Relaxed structures from a DFT study of the aqueous cleavage of the Al-O bond of Al(OH)2(H2O)-OAl(OH)2(H2O) (a cluster model of Al2O3) by H2O2 (keeping its O-O bond); 3 further explicit waters

They can include metastable forms and fragments. Learned potentials proposed many of the starting structures.

The reactants' complex (2 Al, 16 H and 12 O atoms, singlet), relaxed in B3LYP-D4 in a continuum of water:
30
pbc="F F F"
O -0.175 -3.237 0.907
Al -0.541 -1.55 0.783
O 0.564 -0.776 1.999
O -2.173 -0.992 1.082
O -0.153 -0.813 -0.812
Al 1.106 0.35 -1.41
O 0.614 1.874 -0.641
O 1.078 0.429 -3.153
O 2.645 -0.297 -0.867
O -2.384 1.649 0.951
O -2.078 1.975 -0.419
O -2.386 -0.226 -2.077
O 3.061 -1.199 1.575
O 0.261 1.786 2.032
H -0.589 -3.854 0.29
H 1.562 -0.981 1.913
H -2.248 0.052 -2.996
H -2.669 -1.365 1.823
H 0.99 2.696 -0.989
H 0.372 0.939 -3.573
H 3.446 0.024 -1.301
H -0.991 -0.691 -1.36
H -2.356 0.642 0.971
H 0.465 0.238 2.091
H -2.445 0.612 -1.56
H -1.076 1.984 -0.457
H 2.991 -0.899 0.62
H 3.276 -2.144 1.539
H -0.712 1.864 1.953
H 0.544 1.908 1.088

The products' complex (2 Al, 16 H and 12 O atoms, singlet), relaxed in B3LYP-D4 in a continuum of water:
30
pbc="F F F"
O -1.868 -1.276 -3.056
Al -1.24 -0.997 -1.468
O -1.694 -2.058 -0.161
O 0.557 -1.014 -1.666
O -1.641 0.672 -0.861
Al 1.461 -0.2 1.839
O 1.9 -1.196 0.437
O 1.521 1.503 1.382
O 2.52 -0.682 3.145
O -0.606 -1.802 2.268
O -0.285 -0.381 2.241
O 1.521 1.075 -2.91
O 0.342 2.345 -0.806
O -2.482 0.893 1.551
H -2.821 -1.21 -3.204
H -1.888 -2.983 -0.363
H 1.13 -1.114 -0.791
H 0.978 -0.273 -2.209
H 2.155 -2.115 0.602
H 2.343 1.981 1.555
H 0.814 2.077 0.046
H 2.364 -0.306 4.021
H -1.012 -1.935 1.362
H -0.905 1.372 -0.884
H 1.201 1.691 -2.206
H 2.488 1.141 -2.893
H -2.071 0.753 0.065
H 0.138 3.289 -0.727
H -3.241 0.333 1.775
H -1.678 0.417 1.914

An intermediate (2 Al, 16 H and 12 O atoms, singlet), relaxed in B3LYP-D4 in a continuum of water:
30
pbc="F F F"
O 1.387 -2.452 -2.168
Al 0.154 -2.045 -1.006
O 0.487 -2.8 0.543
O -1.51 -2.213 -1.594
O 0.148 -0.273 -0.65
Al -1.006 0.715 0.356
O 0.323 1.129 1.691
O -2.059 -0.144 1.484
O -1.149 2.409 -0.11
O -2.428 0.091 -1.047
O -3.733 -0.06 -0.453
O 1.518 -1.105 2.362
O 2.442 1.003 -0.968
O 1.388 3.224 0.235
H 1.23 -2.229 -3.095
H 0.772 -3.723 0.58
H -2.174 -0.871 -1.331
H -2.039 -2.984 -1.347
H 0.858 0.322 1.977
H -1.982 0.039 2.428
H -1.706 2.615 -0.872
H 0.426 3.178 -0.006
H 2.669 1.14 -1.9
H -3.457 -0.176 0.5
H 2.48 -1.092 2.248
H 1.182 -1.77 1.698
H 2.206 1.895 -0.621
H 1.033 0.182 -0.793
H 1.596 4.151 0.423
H 0.945 1.845 1.434

An intermediate (2 Al, 16 H and 12 O atoms, singlet), relaxed in B3LYP-D4 in a continuum of water:
30
pbc="F F F"
O 1.687 1.81 0.339
Al 0.094 2.186 1.008
O -0.139 3.825 1.534
O -0.373 1.005 2.234
O -1.088 1.711 -0.289
Al -1.452 0.015 -1.058
O -1.84 -1.863 -1.574
O -2.857 0.496 -1.993
O -1.533 -0.668 0.688
O 0.169 -0.257 -1.835
O 0.976 0.907 -2.151
O 1.738 -2.076 -0.552
O 2.822 -0.421 1.387
O -0.527 -3.135 0.344
H 2.341 2.52 0.273
H 0.213 4.543 0.991
H 0.296 0.667 2.844
H -1.373 2.45 -0.848
H -1.39 -2.564 -1.033
H -3.112 1.426 -2.001
H -1.232 -1.603 0.817
H -1.095 -0.092 1.412
H 1.208 -1.411 -1.064
H 1.304 1.213 -1.264
H 2.417 0.419 1.045
H 2.156 -1.545 0.168
H -1.714 -2.089 -2.51
H 2.407 -0.564 2.251
H 0.41 -2.885 0.096
H -0.511 -4.018 0.741
